Relaxed crystal structures

La2ZnSi3 (P-6m2), relaxed in r2SCAN:
{"group": "P-6m2", "cell": {"a": 4.173, "c": 8.734}, "sites": [["La", "2g", 0, 0, 0.2567], ["Zn", "1c", "1/3", "2/3", 0], ["Si", "1d", "1/3", "2/3", 0.5], ["Si", "1e", "2/3", "1/3", 0], ["Si", "1f", "2/3", "1/3", 0.5]]}

LaNiZn4 (P-6m2), relaxed in r2SCAN:
{"group": "P-6m2", "cell": {"a": 5.288, "c": 4.197}, "sites": [["La", "1a", 0, 0, 0], ["Ni", "1c", "1/3", "2/3", 0], ["Zn", "1e", "2/3", "1/3", 0], ["Zn", "3k", 0.4955, 0.5045, 0.5]]}

Ni6ZnSn (P-6m2), relaxed in r2SCAN:
{"group": "P-6m2", "cell": {"a": 5.148, "c": 4.127}, "sites": [["Zn", "1c", "1/3", "2/3", 0], ["Sn", "1f", "2/3", "1/3", 0.5], ["Ni", "3j", 0.8421, 0.1579, 0], ["Ni", "3k", 0.1642, 0.8358, 0.5]]}

Ti6ZnSn (P-6m2), relaxed in r2SCAN:
{"group": "P-6m2", "cell": {"a": 5.791, "c": 4.725}, "sites": [["Zn", "1c", "1/3", "2/3", 0], ["Sn", "1f", "2/3", "1/3", 0.5], ["Ti", "3j", 0.8332, 0.1668, 0], ["Ti", "3k", 0.1687, 0.8313, 0.5]]}

LaNi4Zn (P-6m2), relaxed in r2SCAN:
{"group": "P-6m2", "cell": {"a": 5.075, "c": 3.91}, "sites": [["La", "1a", 0, 0, 0], ["Ni", "1c", "1/3", "2/3", 0], ["Zn", "1e", "2/3", "1/3", 0], ["Ni", "3k", 0.4971, 0.5029, 0.5]]}

LaNi4Zn (Cmmm), relaxed in r2SCAN:
{"group": "Cmmm", "cell": {"a": 5.022, "b": 8.618, "c": 4.016}, "sites": [["La", "2a", 0, 0, 0], ["Ni", "4i", 0, 0.3231, 0], ["Zn", "2c", 0.5, 0, 0.5], ["Ni", "4f", 0.25, 0.25, 0.5]]}

YNi4Zn (P-6m2), relaxed in r2SCAN:
{"group": "P-6m2", "cell": {"a": 4.935, "c": 3.903}, "sites": [["Y", "1a", 0, 0, 0], ["Ni", "1c", "1/3", "2/3", 0], ["Zn", "1e", "2/3", "1/3", 0], ["Ni", "3k", 0.4976, 0.5024, 0.5]]}

LaNi3CuZn (P-6m2), relaxed in r2SCAN:
{"group": "P-6m2", "cell": {"a": 5.152, "c": 3.873}, "sites": [["La", "1a", 0, 0, 0], ["Cu", "1c", "1/3", "2/3", 0], ["Zn", "1e", "2/3", "1/3", 0], ["Ni", "3k", 0.4982, 0.5018, 0.5]]}

YNiZn4 (P-6m2), relaxed in r2SCAN:
{"group": "P-6m2", "cell": {"a": 5.127, "c": 4.151}, "sites": [["Y", "1a", 0, 0, 0], ["Ni", "1c", "1/3", "2/3", 0], ["Zn", "1e", "2/3", "1/3", 0], ["Zn", "3k", 0.4964, 0.5036, 0.5]]}

CeNi4Zn (P-6m2), relaxed in r2SCAN:
{"group": "P-6m2", "cell": {"a": 4.984, "c": 3.897}, "sites": [["Ce", "1a", 0, 0, 0], ["Ni", "1c", "1/3", "2/3", 0], ["Zn", "1e", "2/3", "1/3", 0], ["Ni", "3k", 0.4975, 0.5025, 0.5]]}

LaNiCu3Zn (P-6m2), relaxed in r2SCAN:
{"group": "P-6m2", "cell": {"a": 5.181, "c": 4.035}, "sites": [["La", "1a", 0, 0, 0], ["Ni", "1c", "1/3", "2/3", 0], ["Zn", "1e", "2/3", "1/3", 0], ["Cu", "3k", 0.4966, 0.5034, 0.5]]}

LaCu4Zn (P-6m2), relaxed in r2SCAN:
{"group": "P-6m2", "cell": {"a": 5.251, "c": 4.026}, "sites": [["La", "1a", 0, 0, 0], ["Cu", "1c", "1/3", "2/3", 0], ["Zn", "1e", "2/3", "1/3", 0], ["Cu", "3k", 0.4981, 0.5019, 0.5]]}

LaCu4Zn (Cmmm), relaxed in r2SCAN:
{"group": "Cmmm", "cell": {"a": 5.222, "b": 8.998, "c": 4.092}, "sites": [["La", "2a", 0, 0, 0], ["Cu", "4i", 0, 0.3304, 0], ["Zn", "2c", 0.5, 0, 0.5], ["Cu", "4f", 0.25, 0.25, 0.5]]}
